Relaxed surfaces of YCoC2 (Amm2)

Miller indices refer to the conventional cell with roughly a = 3.6 Å, b = 4.5 Å, c = 6.0 Å. A slab's termination, or an adsorbate's site, needn't be the most stable one. Unless it was free, the lattice is the bulk crystal's, which may come from another functional.

A (111) slab (6 C, 3 Co and 3 Y atoms), relaxed in RPBE with the first 4 atoms held:
12
Lattice="3.7662 0 0 1.0432 5.1174 0 0 0 21.6036" pbc="T T F"
C 2.931 3.452 10.209
C 3.764 2.669 10.991
Y 0.012 0.006 11.095
Co 1.853 2.265 11.395
C 2.91 1.071 8.002
C 3.779 0.15 8.463
Y 1.077 2.558 8.533
Co 2.897 4.833 8.891
C 1.952 0.971 12.818
Y 3.741 2.648 13.539
C 2.767 0.135 13.612
Co 1.852 4.971 13.775

A (111) slab (6 C, 3 Co and 3 Y atoms), relaxed in RPBE with the first 5 atoms held:
12
Lattice="3.7662 0 0 1.0432 5.1174 0 0 0 21.6036" pbc="T T F"
C 2.91 1.071 6.752
C 3.779 0.15 7.213
Y 1.077 2.558 7.283
Co 2.897 4.833 7.641
C 2.931 3.452 8.959
Y 3.755 0.052 9.826
C 3.771 2.713 9.766
Co 1.847 2.331 10.243
C 1.967 1.017 11.619
Y 3.75 2.672 12.342
C 2.777 0.141 12.376
Co 1.863 4.974 12.499

A (111) slab (6 C, 3 Co and 3 Y atoms), relaxed in RPBE with the first 7 atoms held:
12
Lattice="3.7662 0 0 1.0432 5.1174 0 0 0 21.6036" pbc="T T F"
Co 1.852 4.971 6.579
C 2.767 0.135 6.742
Y 3.741 2.648 6.815
C 1.952 0.971 7.536
Co 1.853 2.265 8.959
Y 0.012 0.006 9.259
C 3.764 2.669 9.363
C 2.94 3.416 10.185
Co 2.902 4.808 11.484
Y 1.086 2.536 11.833
C 3.784 0.127 11.902
C 2.917 1.05 12.362

A (111) slab with N added as an adsorbate (12 C, 6 Co, 1 N and 6 Y atoms), relaxed in RPBE with the first 14 atoms held:
25
Lattice="-2.723 5.1174 0 -4.8093 -5.1174 0 0 0 21.6036" pbc="T T F"
Co -6.723 -0.146 6.579
Co -2.957 -0.146 6.579
C -4.766 0.135 6.742
C -1 0.135 6.742
Y -4.835 -2.469 6.815
Y -3.791 2.648 6.815
C -5.581 0.971 7.536
C -1.814 0.971 7.536
Co -2.956 -2.852 8.959
Co -1.913 2.265 8.959
Y -7.52 0.006 9.259
Y -3.754 0.006 9.259
C -4.812 -2.448 9.363
C -3.768 2.669 9.363
C -5.635 -1.689 10.166
C -1.866 -1.69 10.174
Co -1.927 -0.269 11.435
Co -5.689 -0.307 11.478
C -3.789 0.034 11.824
C -4.767 -4.984 11.927
Y -3.762 -2.554 11.93
Y -2.723 2.528 11.932
C -0.862 1.039 12.341
C -4.596 0.922 12.539
N -4.638 2.048 13.189

A (111) slab with N added as an adsorbate (12 C, 6 Co, 1 N and 6 Y atoms), relaxed in RPBE with the first 10 atoms held:
25
Lattice="-2.723 5.1174 0 -4.8093 -5.1174 0 0 0 21.6036" pbc="T T F"
C -4.622 1.071 6.752
C -0.856 1.071 6.752
C -4.797 -4.968 7.213
C -3.754 0.15 7.213
Y -3.732 -2.56 7.283
Y -2.689 2.558 7.283
Co -5.679 -0.284 7.641
Co -1.913 -0.284 7.641
C -5.644 -1.666 8.959
C -1.878 -1.666 8.959
C -4.815 -2.413 9.774
Y -3.78 0.055 9.838
C -3.763 2.698 9.755
Y -7.481 0.033 9.861
Co -1.917 2.267 10.14
Co -2.982 -2.78 10.212
C -1.785 0.914 11.445
C -5.652 0.994 11.594
C -1.003 0.137 12.269
C -4.775 0.19 12.314
Y -4.909 -2.482 12.476
Co -2.974 -0.165 12.478
Y -3.678 2.641 12.5
Co -6.712 -0.215 12.763
N -1.886 3.302 13.522
